Relaxed point defects in Bi7RhBr8 (P21/c)

Each is one defect in a periodic cell, named by the atoms that it adds and removes. Nearby atoms may have rearranged, and its site needn't be the most stable one. Unless it was free, the lattice is the bulk crystal's, which may come from another functional.

Pb in place of one Bi atom (Bi55Br64PbRh8, charge -1), relaxed in r2SCAN+rVV10:
128
Lattice="9.1196 -14.6288 -0.2682 -9.1196 -14.6288 0.2682 -9.2151 0 -15.277" pbc="T T T"
Br -7.993 -26.042 -15.292
Br -8.034 -11.431 -15.237
Bi -5.118 -11.385 -15.116
Bi -14.268 -11.375 -14.887
Br -7.478 -20.312 -14.814
Br -7.472 -5.7 -14.806
Br -7.242 -15.302 -14.454
Br -16.363 -15.327 -14.206
Bi -4.662 -20.588 -14.018
Bi -13.767 -20.593 -13.751
Br -2.489 -11.543 -13.705
Bi -4.416 -15.42 -13.566
Br -10.914 -20.988 -13.273
Bi -13.556 -15.426 -13.289
Br -10.926 -6.373 -13.254
Bi -7.332 -17.931 -13.205
Bi -7.335 -3.317 -13.204
Br -11.624 -11.541 -13.143
Rh -4.63 -18.075 -12.954
Bi -1.899 -18.261 -12.655
Rh -13.753 -18.083 -12.682
Br -1.615 -15.367 -12.735
Bi -11.024 -18.258 -12.377
Br -10.751 -15.362 -12.41
Bi -9.023 -23.99 -12.337
Br -6.226 -23.537 -12.348
Bi 0.26 -12.504 -12.322
Bi -8.972 -9.358 -12.279
Br -6.22 -8.935 -12.274
Bi -8.821 -12.523 -12.02
Br -6 -27.351 -11.843
Br -6.009 -12.707 -11.818
Br -7.798 -20.003 -11.086
Br -7.811 -5.393 -11.086
Bi -4.988 -19.836 -10.88
Br 1.531 -16.256 -10.89
Bi -4.991 -5.221 -10.877
Pb -2.893 -10.949 -10.653
Bi -4.823 -16.657 -10.621
Br -7.579 -16.238 -10.618
Br -3.064 -22.678 -10.499
Br -3.122 -7.919 -10.458
Bi -13.954 -16.666 -10.354
Bi -11.908 -10.951 -10.266
Rh -0.044 -10.75 -10.289
Rh -9.17 -10.767 -9.949
Br -2.179 -18.86 -9.781
Bi -6.502 -25.236 -9.704
Br -2.925 -13.771 -9.652
Bi -6.455 -10.63 -9.668
Br -11.306 -18.799 -9.492
Bi -9.468 -22.743 -9.43
Br -12.017 -13.684 -9.379
Bi -9.388 -8.116 -9.344
Bi -0.128 -13.249 -9.221
Bi -9.159 -13.274 -8.882
Br -6.571 -7.979 -8.451
Br -6.581 -22.629 -8.425
Br 2.754 -12.94 -8.323
Br -6.338 -13.037 -8.104
Bi 0.447 -18.715 -8.009
Bi -8.668 -18.703 -7.756
Br -3.386 -25.164 -7.643
Br -5.813 -18.733 -7.643
Br -3.446 -10.537 -7.603
Bi -0.606 -10.539 -7.648
Br -5.821 -4.099 -7.644
Bi -9.663 -10.557 -7.263
Br -2.895 -16.275 -7.15
Br -12.007 -16.22 -6.884
Br -2.639 -21.282 -6.814
Br -2.639 -6.647 -6.811
Bi -0.068 -15.992 -6.403
Bi -9.18 -15.987 -6.123
Bi 0.178 -6.529 -5.957
Bi 0.176 -21.157 -5.921
Br 2.787 -15.577 -5.924
Br 2.086 -10.342 -5.651
Bi -2.737 -18.649 -5.559
Br -6.323 -15.573 -5.639
Bi -2.727 -4.005 -5.585
Br -7.013 -10.4 -5.499
Rh -0.033 -18.5 -5.321
Rh -9.146 -18.5 -5.067
Bi 2.7 -18.305 -5.024
Bi 4.738 -12.604 -4.875
Bi -6.413 -18.311 -4.757
Br -6.14 -6.577 -4.772
Br -6.149 -21.199 -4.749
Br -1.621 -13.016 -4.627
Bi -4.368 -12.593 -4.632
Bi -4.247 -24.084 -4.381
Br -10.746 -12.998 -4.366
Bi -4.207 -9.426 -4.386
Br -1.41 -23.911 -4.2
Br -1.399 -9.259 -4.184
Br -3.203 -1.949 -3.454
Br -3.2 -16.574 -3.434
Bi -0.382 -16.736 -3.252
Br -2.966 -20.34 -2.968
Bi -0.219 -19.909 -2.984
Bi -9.506 -16.749 -2.985
Br -2.973 -5.702 -2.997
Bi -0.22 -5.296 -3.016
Br 1.564 -13.91 -2.86
Bi 1.819 -11.007 -2.819
Br -7.572 -13.897 -2.609
Bi -7.3 -10.997 -2.618
Rh 4.568 -11.188 -2.54
Rh -4.565 -11.176 -2.302
Br 2.423 -17.7 -2.156
Bi -1.861 -25.931 -2.023
Br 1.717 -22.883 -2.016
Bi -1.864 -11.311 -2.042
Br 1.718 -8.264 -1.967
Br -6.7 -17.712 -1.891
Bi 4.376 -13.835 -1.93
Bi -4.774 -13.825 -1.692
Bi 4.593 -8.676 -1.496
Br 7.193 -14.036 -1.179
Bi -4.548 -8.667 -1.242
Br -1.961 -13.963 -0.811
Br -1.695 -23.438 -0.556
Br -1.727 -8.906 -0.467
Bi 5.06 -17.868 -0.366
Bi -4.062 -17.876 -0.092
Br -1.216 -17.842 0.002
Br -1.214 -3.258 -0.01

Pb in place of one Bi atom (Bi55Br64PbRh8, charge +1), loosely relaxed in r2SCAN+rVV10:
128
Lattice="9.1196 -14.6288 -0.2682 -9.1196 -14.6288 0.2682 -9.2151 0 -15.277" pbc="T T T"
Br -7.925 -26.227 -15.246
Bi -4.923 -11.457 -15.212
Br -7.708 -11.433 -15.111
Bi -14.193 -11.544 -14.877
Br -7.535 -20.192 -14.835
Br -7.565 -5.646 -14.825
Br -7.268 -15.189 -14.426
Br -16.332 -15.28 -14.242
Bi -4.71 -20.454 -14.123
Bi -4.738 -5.965 -14.083
Bi -4.478 -15.335 -13.56
Br -10.979 -21.061 -13.453
Bi -13.513 -15.466 -13.379
Br -10.982 -6.317 -13.351
Bi -7.381 -17.838 -13.208
Bi -7.367 -3.298 -13.231
Rh -4.673 -17.983 -12.999
Br -11.583 -11.754 -13.034
Rh -13.782 -18.095 -12.754
Br -2.117 -11.507 -12.766
Bi -8.907 -24.086 -12.717
Bi -1.937 -18.228 -12.711
Br -1.664 -15.295 -12.558
Br -6.231 -23.418 -12.532
Bi -11.051 -18.327 -12.472
Br -6.435 -8.801 -12.366
Br -10.769 -15.437 -12.28
Bi 0.532 -12.929 -12.29
Bi -9.14 -9.405 -12.349
Bi -8.772 -12.541 -11.902
Br -5.919 -12.57 -11.749
Br -14.927 -12.801 -11.471
Br -7.817 -19.932 -11.125
Br -7.864 -5.304 -11.109
Bi -4.986 -19.763 -10.94
Br 1.581 -16.209 -10.889
Bi -5.019 -5.169 -10.909
Br -3.343 -8.209 -10.788
Rh -0.202 -10.825 -10.67
Br -3.23 -22.805 -10.603
Bi -4.844 -16.613 -10.632
Br -7.587 -16.185 -10.578
Bi -13.907 -16.641 -10.435
Bi -11.9 -11.085 -10.19
Pb -3.318 -11.166 -10.097
Bi -6.662 -25.111 -10.049
Bi -9.742 -22.663 -9.991
Br -2.206 -19.057 -9.924
Rh -9.22 -10.695 -9.925
Br -11.322 -19.171 -9.683
Bi -6.576 -10.323 -9.718
Bi -9.595 -8.025 -9.472
Br -2.777 -13.912 -9.304
Bi -0.031 -13.217 -9.17
Br -11.822 -13.753 -9.114
Bi -9.005 -13.127 -8.705
Br -6.921 -22.742 -8.514
Br -6.73 -7.814 -8.414
Br 2.745 -12.472 -8.333
Bi 0.39 -18.829 -7.96
Br -6.18 -12.596 -7.988
Bi -0.463 -10.235 -8.011
Bi -8.729 -18.873 -7.704
Br -5.917 -18.832 -7.671
Br -5.914 -4.096 -7.658
Br -3.357 -25.127 -7.61
Br -3.157 -10.414 -7.288
Br -3.029 -16.623 -7.205
Bi -9.668 -10.349 -7.237
Br -12.095 -16.581 -7.019
Br -2.541 -21.355 -6.815
Br -2.545 -6.705 -6.806
Bi -0.223 -16.069 -6.491
Bi -9.287 -16.087 -6.248
Br 2.616 -15.445 -6.126
Br -6.45 -15.51 -5.881
Bi 0.288 -21.165 -5.757
Bi 0.272 -6.549 -5.762
Bi -2.727 -18.824 -5.451
Br 2.042 -10.112 -5.521
Bi -2.723 -4.156 -5.492
Rh -0.021 -18.502 -5.277
Br -7.002 -10.12 -5.338
Bi 2.691 -18.154 -5.05
Rh -9.136 -18.509 -5.021
Bi 4.687 -12.616 -4.963
Bi -6.42 -18.2 -4.792
Br -1.622 -13.026 -4.667
Br -6.048 -21.084 -4.638
Bi -4.365 -12.568 -4.611
Br -6.053 -6.417 -4.596
Br -10.804 -13.075 -4.533
Bi -4.253 -24.07 -4.406
Bi -4.165 -9.355 -4.218
Br -1.399 -23.87 -4.128
Br -1.349 -9.276 -4.086
Br -3.243 -16.603 -3.466
Br -3.224 -1.911 -3.505
Bi -0.431 -16.668 -3.3
Bi -9.535 -16.656 -3.052
Bi -0.105 -19.817 -2.881
Br 1.53 -13.876 -2.881
Bi -0.14 -5.168 -2.882
Br -2.828 -20.424 -2.802
Br -7.549 -13.853 -2.75
Bi 1.845 -10.964 -2.82
Br -2.873 -5.727 -2.83
Rh 4.568 -11.224 -2.623
Bi -7.259 -10.948 -2.57
Rh -4.528 -11.214 -2.253
Bi -1.828 -26.069 -2.189
Br 2.433 -17.579 -2.162
Bi 4.307 -13.874 -2.038
Bi -1.819 -11.415 -2.044
Br -6.686 -17.645 -1.902
Br 1.827 -8.247 -1.867
Br 1.818 -22.903 -1.786
Bi -4.776 -13.901 -1.764
Bi -4.478 -23.361 -1.243
Bi -4.438 -8.753 -1.066
Br 7.134 -13.908 -0.961
Br -1.963 -14.045 -0.807
Bi 5.05 -17.729 -0.412
Br -1.676 -23.934 -0.306
Br -1.605 -9.103 -0.341
Bi -4.073 -17.916 -0.176
Br -1.212 -17.789 -0.035
Br -1.214 -3.073 -0.015

Pb in place of one Bi atom (Bi55Br64PbRh8, atomic moments summing to 0.6 μB), relaxed in r2SCAN+rVV10:
128
Lattice="9.1196 -14.6288 -0.2682 -9.1196 -14.6288 0.2682 -9.2151 0 -15.277" pbc="T T T"
Br -7.948 -26.182 -15.262
Br -7.949 -11.502 -15.176
Bi -5.062 -11.443 -15.102
Bi -14.211 -11.478 -14.871
Br -7.565 -20.194 -14.835
Br -7.573 -5.608 -14.815
Br -7.258 -15.218 -14.443
Br -16.363 -15.255 -14.223
Bi -4.743 -20.506 -14.098
Bi -4.748 -5.928 -14.066
Bi -4.453 -15.37 -13.567
Br -2.421 -11.621 -13.528
Br -11.005 -21.02 -13.378
Br -11.009 -6.357 -13.37
Bi -13.559 -15.413 -13.348
Bi -7.387 -17.852 -13.199
Bi -7.385 -3.257 -13.207
Br -11.599 -11.687 -13.072
Rh -4.68 -18.02 -12.994
Bi -1.947 -18.263 -12.711
Rh -13.8 -18.052 -12.734
Bi -9.11 -24.179 -12.543
Br -6.4 -23.455 -12.515
Bi -11.068 -18.284 -12.451
Br -1.685 -15.348 -12.535
Bi -9.097 -9.456 -12.374
Br -6.376 -8.861 -12.406
Br -10.789 -15.388 -12.282
Bi 0.371 -12.685 -12.213
Bi -8.761 -12.592 -11.904
Br -5.941 -27.326 -11.77
Br -5.926 -12.661 -11.725
Br -7.837 -19.939 -11.119
Br -7.861 -5.312 -11.112
Bi -5.006 -19.781 -10.926
Br 1.546 -16.189 -10.858
Bi -5.022 -5.142 -10.903
Br -3.206 -22.822 -10.646
Bi -4.826 -16.614 -10.644
Br -7.572 -16.195 -10.56
Br -3.296 -8.135 -10.638
Pb -2.934 -11.142 -10.52
Bi -13.946 -16.599 -10.411
Rh -0.099 -10.725 -10.358
Bi -11.888 -11.087 -10.2
Rh -9.19 -10.73 -9.953
Bi -6.538 -25.023 -9.909
Br -2.21 -19.099 -9.927
Bi -9.667 -22.661 -9.741
Br -11.342 -19.073 -9.651
Bi -6.5 -10.408 -9.749
Bi -9.537 -8.06 -9.51
Br -2.746 -13.812 -9.28
Br -11.843 -13.754 -9.101
Bi 0.025 -13.112 -9.019
Bi -9.004 -13.146 -8.707
Br -6.7 -7.863 -8.452
Br -6.77 -22.612 -8.436
Br 2.865 -12.499 -8.292
Bi 0.385 -18.864 -7.966
Br -6.205 -12.63 -7.965
Bi -8.731 -18.911 -7.704
Br -5.913 -18.848 -7.666
Bi -0.537 -10.22 -7.703
Br -5.917 -4.126 -7.666
Br -3.31 -25.1 -7.602
Br -3.283 -10.467 -7.559
Bi -9.62 -10.359 -7.273
Br -3.033 -16.628 -7.243
Br -12.132 -16.581 -6.989
Br -2.536 -21.37 -6.802
Br -2.543 -6.737 -6.798
Bi -0.229 -16.087 -6.524
Bi -9.317 -16.114 -6.27
Br 2.609 -15.464 -6.175
Br -6.471 -15.535 -5.92
Bi 0.295 -21.177 -5.745
Bi 0.284 -6.571 -5.742
Bi -2.731 -18.828 -5.47
Br 2.099 -10.151 -5.508
Bi -2.732 -4.184 -5.487
Rh -0.025 -18.509 -5.288
Br -6.988 -10.107 -5.333
Bi 2.684 -18.153 -5.063
Rh -9.145 -18.528 -5.027
Bi 4.721 -12.624 -4.869
Bi -6.43 -18.205 -4.798
Br -1.615 -13.038 -4.697
Br -6.045 -21.088 -4.614
Bi -4.359 -12.609 -4.619
Br -6.039 -6.412 -4.608
Br -10.771 -13.053 -4.445
Bi -4.219 -24.094 -4.334
Bi -4.17 -9.429 -4.306
Br -1.366 -23.948 -4.165
Br -1.343 -9.308 -4.129
Br -3.252 -16.594 -3.491
Br -3.246 -1.949 -3.513
Bi -0.437 -16.655 -3.324
Bi -9.555 -16.655 -3.074
Bi -0.119 -19.802 -2.88
Br 1.588 -13.883 -2.948
Bi -0.13 -5.166 -2.878
Br -2.842 -20.413 -2.829
Br -7.517 -13.874 -2.778
Bi 1.88 -10.979 -2.756
Br -2.859 -5.758 -2.836
Bi -7.239 -10.969 -2.563
Rh 4.624 -11.222 -2.515
Rh -4.505 -11.22 -2.266
Br 2.417 -17.599 -2.175
Bi -1.791 -26.019 -2.074
Bi -1.799 -11.402 -2.053
Br 1.837 -22.89 -1.855
Br -6.704 -17.641 -1.912
Bi 4.375 -13.869 -1.947
Br 1.828 -8.252 -1.834
Bi -4.755 -13.88 -1.725
Bi -4.43 -23.355 -1.163
Br 7.19 -14.063 -1.141
Bi -4.433 -8.738 -1.142
Br -1.951 -14.038 -0.811
Br -1.588 -23.616 -0.51
Bi 5.029 -17.789 -0.405
Br -1.606 -9.058 -0.412
Bi -4.096 -17.871 -0.15
Br -1.236 -17.774 -0.028
Br -1.234 -3.123 -0.02

One interstitial H atom (Bi56Br64HRh8, charge +1), loosely relaxed in r2SCAN+rVV10:
129
Lattice="9.1196 -14.6288 -0.2682 -9.1196 -14.6288 0.2682 -9.2151 0 -15.277" pbc="T T T"
Br -7.974 -26.127 -15.251
Br -7.981 -11.418 -15.237
Bi -5.135 -11.401 -15.136
Br -7.499 -20.184 -14.864
Bi -14.247 -11.416 -14.879
Br -7.459 -5.52 -14.861
Br -7.193 -15.266 -14.421
Br -16.279 -15.352 -14.224
Bi -4.681 -20.552 -14.073
Bi -13.779 -20.574 -13.721
Bi -4.353 -15.396 -13.494
Br -2.486 -11.602 -13.375
Br -10.959 -6.406 -13.282
Br -10.937 -21.034 -13.245
Bi -7.315 -17.866 -13.184
Bi -13.46 -15.418 -13.188
Br -11.605 -11.584 -13.088
Bi -7.316 -3.253 -13.13
Rh -4.612 -18.065 -12.943
Bi -1.882 -18.303 -12.679
Br -1.547 -15.407 -12.695
Rh -13.726 -18.08 -12.602
Br -10.66 -15.406 -12.407
Bi -8.991 -24.035 -12.323
Br -6.251 -23.542 -12.333
Bi -11.001 -18.301 -12.349
Bi 0.336 -12.557 -12.275
Bi -9.002 -9.374 -12.28
Br -6.255 -8.904 -12.308
Bi -8.78 -12.527 -11.995
Br -5.971 -27.324 -11.817
Br -5.971 -12.683 -11.792
Br -7.785 -20.032 -11.102
Br -7.787 -5.398 -11.057
Bi -4.962 -19.883 -10.93
Bi -4.99 -5.256 -10.852
Br 1.605 -16.216 -10.802
Bi -4.75 -16.712 -10.582
Br -3.079 -22.739 -10.497
Br -7.511 -16.239 -10.543
Bi -2.761 -10.999 -10.508
Br -3.082 -8.084 -10.477
Bi -13.888 -16.698 -10.257
Bi -11.875 -11.007 -10.216
Rh -0.028 -10.772 -10.225
Rh -9.144 -10.756 -9.929
Br -2.164 -18.859 -9.784
Bi -6.445 -25.212 -9.72
Bi -6.442 -10.56 -9.696
Br -2.806 -13.733 -9.631
Bi -9.395 -22.754 -9.391
Br -11.21 -18.818 -9.438
Br -11.901 -13.758 -9.317
Bi -9.401 -8.11 -9.337
Bi 0.046 -13.261 -9.123
Bi -9.052 -13.241 -8.845
Br -6.573 -22.601 -8.446
Br 2.86 -12.934 -8.358
Br -6.58 -7.961 -8.413
Br -6.241 -12.91 -8.064
Bi -8.561 -18.709 -7.967
Bi 0.415 -18.692 -8.005
Br -5.756 -18.814 -7.696
Br -3.354 -25.188 -7.601
Br -3.34 -10.557 -7.615
Br -5.841 -4.134 -7.608
Bi -0.506 -10.535 -7.533
Bi -9.636 -10.529 -7.237
Br -2.992 -16.261 -7.135
Br -2.676 -21.274 -6.801
Br -12.177 -16.294 -6.787
Br -2.778 -6.617 -6.767
H -10.345 -18.651 -6.526
Bi -0.169 -15.973 -6.394
Bi -9.306 -15.965 -6.235
Bi 0.073 -6.584 -6.085
Br 2.682 -15.529 -5.955
Bi 0.13 -21.137 -5.924
Br -6.467 -15.583 -5.79
Br 2.103 -10.347 -5.706
Bi -2.793 -18.641 -5.54
Br -7.032 -10.313 -5.428
Bi -3.007 -4.028 -5.407
Rh -9.321 -18.526 -5.256
Rh -0.102 -18.479 -5.318
Bi 2.604 -18.245 -5.002
Bi -6.512 -18.306 -4.89
Bi 4.724 -12.577 -4.895
Br -6.303 -21.185 -4.743
Br -1.634 -13.013 -4.655
Bi -4.383 -12.608 -4.63
Br -6.208 -6.517 -4.643
Bi -4.216 -24.045 -4.354
Br -10.763 -13.035 -4.386
Bi -4.238 -9.44 -4.374
Br -1.401 -23.881 -4.162
Br -1.405 -9.234 -4.184
Br -3.284 -16.582 -3.424
Br -3.235 -1.923 -3.39
Bi -0.455 -16.724 -3.234
Bi -0.223 -5.344 -3.152
Bi -9.523 -16.767 -3.086
Br -3.018 -20.338 -2.952
Bi -0.274 -19.912 -2.989
Br 1.525 -13.855 -2.867
Br -2.96 -5.729 -2.912
Bi 1.815 -10.964 -2.844
Br -7.56 -13.92 -2.648
Rh 4.553 -11.178 -2.552
Bi -7.302 -11.011 -2.584
Rh -4.564 -11.198 -2.296
Br 2.368 -17.543 -2.193
Br -6.765 -17.651 -2.096
Bi -1.859 -11.324 -2.053
Bi -1.864 -25.969 -2.042
Bi 4.319 -13.826 -1.955
Br 1.709 -22.921 -1.909
Br 1.736 -8.23 -1.91
Bi -4.766 -13.847 -1.69
Bi 4.596 -8.682 -1.466
Bi -4.554 -8.702 -1.216
Br 7.152 -13.985 -1.086
Br -1.952 -13.959 -0.801
Br -1.699 -23.6 -0.431
Br -1.716 -8.958 -0.448
Bi 5.049 -17.797 -0.347
Br -1.244 -3.252 -0.054
Br -1.297 -17.884 0.002
Bi -4.1 -17.829 -0.012

One interstitial H atom (Bi56Br64HRh8, charge -1), loosely relaxed in r2SCAN+rVV10:
129
Lattice="9.1196 -14.6288 -0.2682 -9.1196 -14.6288 0.2682 -9.2151 0 -15.277" pbc="T T T"
Br -7.977 -26.099 -15.191
Bi -5.116 -11.373 -15.184
Br -7.566 -20.238 -14.798
Bi -14.23 -11.477 -14.848
Br -7.582 -5.643 -14.812
Br -7.271 -15.274 -14.466
Br -16.304 -15.312 -14.157
Bi -4.755 -20.537 -14.043
Bi -4.776 -6.033 -14.022
Bi -4.452 -15.383 -13.537
Br -2.509 -11.49 -13.385
Br -11.058 -21.187 -13.284
Br -11.669 -12.297 -13.322
Bi -7.38 -17.864 -13.173
Bi -13.48 -15.506 -13.205
Br -11.036 -6.369 -13.216
Bi -7.355 -3.293 -13.166
Rh -4.678 -18.04 -12.949
Br -1.641 -15.354 -12.684
Rh -13.785 -18.166 -12.646
Bi -1.947 -18.249 -12.644
Bi -11.065 -18.441 -12.359
Br -10.683 -15.59 -12.351
H -11.342 -9.408 -12.382
Bi -9.103 -9.194 -12.367
Bi -9.013 -24.002 -12.266
Br -6.256 -23.54 -12.275
Br -6.169 -8.934 -12.325
Bi 0.274 -12.532 -12.246
Bi -8.869 -12.424 -12.175
Br -6.051 -27.337 -11.786
Br -6.019 -12.735 -11.808
Br -7.854 -20 -11.088
Br -7.883 -5.397 -11.074
Bi -5.042 -19.828 -10.9
Bi -11.91 -10.516 -10.926
Bi -5.074 -5.318 -10.878
Br 1.561 -16.254 -10.834
Bi -4.837 -16.659 -10.597
Br -7.582 -16.222 -10.574
Bi -2.822 -10.945 -10.501
Br -3.098 -8.044 -10.383
Bi -13.928 -16.77 -10.293
Rh -0.083 -10.757 -10.189
Br -3.167 -22.479 -10.116
Rh -9.291 -10.714 -10.107
Br -2.22 -18.779 -9.758
Bi -6.607 -10.635 -9.764
Bi -6.491 -25.241 -9.678
Br -2.93 -13.684 -9.634
Br -12.244 -13.571 -9.612
Br -11.338 -18.916 -9.459
Bi -9.412 -22.734 -9.326
Bi -9.435 -8.104 -9.344
Bi -9.51 -13.269 -9.133
Bi -0.062 -13.254 -9.103
Br -6.586 -22.603 -8.439
Br -6.612 -8.05 -8.398
Br 2.744 -12.978 -8.321
Bi 0.431 -18.717 -7.998
Br -6.646 -12.837 -7.948
Bi -8.68 -18.717 -7.764
Br -3.412 -25.208 -7.647
Br -5.818 -18.748 -7.65
Br -3.419 -10.569 -7.608
Br -5.832 -4.168 -7.622
Bi -0.572 -10.529 -7.504
Bi -9.784 -10.654 -7.424
Br -2.897 -16.232 -7.125
Br -12.005 -16.214 -6.935
Br -2.657 -6.67 -6.757
Br -2.637 -21.302 -6.738
Bi -0.069 -15.999 -6.372
Bi -9.175 -15.977 -6.182
Br 2.798 -15.596 -5.953
Bi 0.178 -21.174 -5.919
Bi 0.164 -6.515 -5.917
Br 2.092 -10.319 -5.761
Br -6.32 -15.576 -5.687
Bi -2.744 -18.647 -5.559
Bi -2.749 -3.984 -5.601
Rh -0.042 -18.512 -5.312
Br -7.041 -10.171 -5.284
Rh -9.171 -18.48 -5.081
Bi 2.693 -18.317 -5.013
Bi 4.745 -12.622 -4.934
Bi -6.435 -18.298 -4.772
Br -6.153 -21.196 -4.747
Br -1.657 -13.013 -4.705
Br -6.159 -6.568 -4.664
Bi -4.407 -12.617 -4.616
Bi -4.199 -24.083 -4.444
Br -10.751 -13.058 -4.422
Bi -4.247 -9.46 -4.334
Br -1.384 -23.928 -4.239
Br -1.394 -9.264 -4.095
Br -3.215 -1.926 -3.477
Br -3.218 -16.621 -3.433
Bi -0.395 -16.768 -3.226
Br -2.968 -20.355 -2.972
Bi -0.22 -19.947 -2.993
Bi -9.514 -16.709 -3.02
Br -2.979 -5.671 -2.986
Bi -0.233 -5.243 -2.999
Br 1.552 -13.884 -2.928
Bi 1.838 -10.981 -2.905
Br -7.575 -13.889 -2.628
Rh 4.574 -11.187 -2.608
Bi -7.276 -10.991 -2.529
Rh -4.538 -11.235 -2.258
Br 2.413 -17.649 -2.157
Bi -1.845 -25.973 -2.104
Bi -1.837 -11.39 -2.053
Bi 4.349 -13.83 -1.988
Br 1.756 -8.253 -1.972
Br -6.726 -17.662 -1.914
Br 1.792 -22.895 -1.847
Bi -4.763 -13.896 -1.7
Bi -4.498 -23.308 -1.283
Bi -4.484 -8.749 -1.156
Br 7.161 -13.968 -1.083
Br -1.926 -14.147 -1.005
Br -1.66 -23.596 -0.529
Bi 5.025 -17.81 -0.358
Br -1.67 -9.094 -0.335
Bi -4.106 -17.914 -0.05
Br -1.275 -17.995 0.014
Br 1.262 -11.43 -0.039
Br -1.251 -3.218 0.007

One interstitial H atom (Bi56Br64HRh8, atomic moments summing to 0.7 μB), loosely relaxed in r2SCAN+rVV10:
129
Lattice="9.1196 -14.6288 -0.2682 -9.1196 -14.6288 0.2682 -9.2151 0 -15.277" pbc="T T T"
Br -7.972 -26.117 -15.25
Br -7.979 -11.42 -15.235
Bi -5.132 -11.404 -15.141
Br -7.502 -20.2 -14.876
Bi -14.245 -11.415 -14.886
Br -7.477 -5.542 -14.836
Br -7.204 -15.252 -14.421
Br -16.295 -15.325 -14.206
Bi -4.686 -20.55 -14.088
Bi -13.793 -20.562 -13.726
Bi -4.366 -15.402 -13.514
Br -2.484 -11.597 -13.373
Br -10.96 -6.404 -13.289
Br -10.946 -21.029 -13.243
Bi -7.312 -17.874 -13.202
Bi -13.476 -15.419 -13.186
Br -11.602 -11.595 -13.087
Bi -7.312 -3.248 -13.135
Rh -4.612 -18.066 -12.962
Bi -1.882 -18.298 -12.691
Br -1.556 -15.399 -12.696
Rh -13.726 -18.076 -12.604
Br -10.671 -15.4 -12.397
Bi -8.988 -24.029 -12.31
Br -6.243 -23.556 -12.337
Bi -10.998 -18.298 -12.346
Bi 0.335 -12.555 -12.267
Bi -9 -9.361 -12.274
Br -6.252 -8.897 -12.305
Bi -8.78 -12.521 -11.994
Br -5.97 -27.333 -11.816
Br -5.969 -12.677 -11.791
Br -7.795 -20.038 -11.135
Br -7.8 -5.386 -11.055
Bi -4.968 -19.875 -10.937
Br 1.593 -16.216 -10.8
Bi -5.002 -5.244 -10.845
Bi -4.763 -16.718 -10.596
Br -7.519 -16.236 -10.575
Br -3.076 -22.733 -10.505
Bi -2.756 -10.994 -10.504
Br -3.078 -8.084 -10.479
Bi -13.901 -16.708 -10.246
Bi -11.873 -11.001 -10.219
Rh -0.025 -10.768 -10.217
Rh -9.144 -10.749 -9.928
Br -2.198 -18.87 -9.795
Bi -6.441 -25.216 -9.72
Bi -6.443 -10.562 -9.692
Br -2.807 -13.73 -9.628
Br -11.243 -18.818 -9.453
Bi -9.387 -22.744 -9.372
Br -11.905 -13.745 -9.321
Bi -9.401 -8.1 -9.333
Bi 0.043 -13.259 -9.114
Bi -9.056 -13.244 -8.847
Br -6.559 -22.611 -8.468
Br 2.859 -12.939 -8.351
Br -6.58 -7.956 -8.417
Br -6.246 -12.919 -8.068
Bi -8.574 -18.686 -7.968
Bi 0.389 -18.705 -7.995
Br -5.756 -18.796 -7.71
Br -3.357 -25.182 -7.604
Br -3.343 -10.558 -7.613
Br -5.833 -4.141 -7.582
Bi -0.505 -10.529 -7.526
Bi -9.634 -10.525 -7.238
Br -2.98 -16.261 -7.137
Br -2.69 -21.282 -6.796
Br -12.158 -16.261 -6.788
Br -2.775 -6.643 -6.747
H -10.349 -18.67 -6.522
Bi -0.154 -15.991 -6.391
Bi -9.288 -15.981 -6.32
Bi 0.071 -6.592 -6.077
Bi 0.132 -21.142 -5.918
Br 2.704 -15.543 -5.939
Br -6.446 -15.589 -5.759
Br 2.101 -10.352 -5.709
Bi -2.795 -18.646 -5.542
Br -7.029 -10.316 -5.436
Bi -3.029 -4.03 -5.413
Rh -9.269 -18.522 -5.278
Rh -0.109 -18.491 -5.308
Bi 2.633 -18.26 -5.008
Bi -6.522 -18.318 -4.882
Bi 4.728 -12.577 -4.895
Br -6.284 -21.205 -4.77
Br -1.64 -13.021 -4.653
Bi -4.388 -12.607 -4.629
Br -6.212 -6.532 -4.637
Bi -4.22 -24.037 -4.352
Br -10.763 -13.026 -4.369
Bi -4.225 -9.433 -4.369
Br -1.404 -23.881 -4.159
Br -1.4 -9.253 -4.164
Br -3.276 -16.582 -3.423
Br -3.234 -1.921 -3.398
Bi -0.446 -16.737 -3.231
Bi -9.507 -16.803 -3.078
Bi -0.208 -5.266 -3.132
Bi -0.271 -19.92 -2.986
Br -3.023 -20.339 -2.946
Br 1.525 -13.855 -2.867
Br -2.972 -5.728 -2.925
Bi 1.824 -10.962 -2.843
Br -7.566 -13.894 -2.653
Rh 4.558 -11.177 -2.553
Bi -7.297 -11.008 -2.587
Rh -4.562 -11.194 -2.297
Br 2.38 -17.549 -2.181
Bi -1.858 -25.971 -2.044
Br -6.735 -17.649 -2.039
Bi 4.319 -13.829 -1.961
Bi -1.859 -11.327 -2.049
Br 1.72 -22.914 -1.893
Br 1.743 -8.234 -1.91
Bi -4.78 -13.85 -1.698
Bi 4.596 -8.68 -1.465
Bi -4.544 -8.695 -1.216
Br 7.148 -13.981 -1.083
Br -1.97 -13.979 -0.802
Br -1.697 -23.594 -0.432
Bi 5.051 -17.804 -0.371
Br -1.709 -8.965 -0.442
Br -1.294 -17.879 0.007
Bi -4.108 -17.822 -0.025
Br -1.242 -3.247 -0.034
